Relaxed structures: In0.5Ga0.5P/In0.125Al0.625Ga0.25As on GaAs(001)

Each layer is strained to the substrate's lattice, and an alloy is one quasirandom cell.

A superlattice of the two layers (Al15As24Ga18In15P24), relaxed in r2SCAN:
96
Lattice="7.9917 0 0 0 7.9917 0 0 0 34.3179" pbc="T T T"
Ga 7.976 4.021 0.619
Ga 4.011 7.963 0.639
Ga 4.004 4.015 0.654
In 7.977 7.971 0.66
P 1.988 4.004 1.91
P 5.995 4.08 1.979
P 2.115 7.991 2.021
P 5.877 7.896 2.091
Ga 5.952 5.951 3.449
In 2.042 2.04 3.494
In 5.959 2.029 3.487
In 2.03 5.959 3.499
P 7.867 5.991 4.827
P 4.115 5.884 4.949
P 0.002 1.991 4.958
P 4.003 2.111 5.08
Ga 4.041 4.038 6.431
In 7.954 4.033 6.423
In 7.944 7.946 6.425
In 4.034 7.955 6.427
P 2.106 4.107 7.789
P 5.889 4.001 7.908
P 1.993 7.88 7.903
P 5.99 0.006 8.021
In 2.029 2.031 9.258
Ga 5.954 2.036 9.277
Ga 2.035 5.957 9.251
Ga 5.962 5.967 9.263
P 0 5.886 10.517
P 7.88 2.113 10.628
P 4 5.996 10.623
P 4.1 1.99 10.734
Ga 4.024 4.03 11.972
Ga 7.947 4.039 11.986
Ga 4.037 7.951 12.013
In 7.954 7.958 11.979
P 2.005 4.001 13.22
P 2.094 0.001 13.338
P 5.967 4.109 13.352
P 5.901 7.875 13.469
In 2.043 2.042 14.81
In 5.954 2.033 14.818
In 2.032 5.956 14.812
Ga 5.945 5.951 14.851
P 7.897 5.89 16.195
P 0.005 2.101 16.284
P 4.075 5.972 16.328
P 3.997 2.011 16.414
Al 7.975 4.019 17.639
In 7.979 7.967 17.642
Ga 4.01 4.013 17.697
Ga 4.011 7.971 17.669
As 1.981 4.022 19.089
As 6.01 4.01 19.11
As 2.085 7.973 19.164
As 5.908 7.98 19.185
Al 2.01 2.017 20.521
Al 5.983 2.015 20.521
Al 2.011 5.98 20.565
Al 5.982 5.978 20.568
As 4.009 2.016 21.945
As 7.98 1.998 21.928
As 0 5.994 21.978
As 3.997 5.981 21.995
Ga 4.014 0.02 23.381
Al 7.976 0.018 23.375
Al 4.012 3.98 23.387
Al 7.973 3.978 23.38
As 2.005 3.894 24.74
As 5.999 0.006 24.842
As 1.996 0.098 24.756
As 5.982 3.991 24.829
Al 2.018 2.007 26.263
Al 5.982 2.008 26.269
In 2.015 5.985 26.261
Ga 5.978 5.986 26.266
As 0.007 2.09 27.642
As 4 1.986 27.72
As 7.899 5.904 27.743
As 4.086 6.005 27.812
Ga 4.018 0.023 29.213
In 7.983 0.029 29.214
Ga 4.016 3.972 29.167
Al 7.979 3.968 29.193
As 2.017 3.982 30.593
As 5.982 3.967 30.62
As 2.1 0.012 30.723
As 5.903 0.02 30.749
Al 2.041 2.034 32.101
Al 5.961 2.032 32.11
Al 2.037 5.957 32.052
Al 5.961 5.954 32.057
As 0.003 5.91 33.4
As 7.988 2.085 33.456
As 3.998 5.972 33.514
As 4.01 2.01 33.572
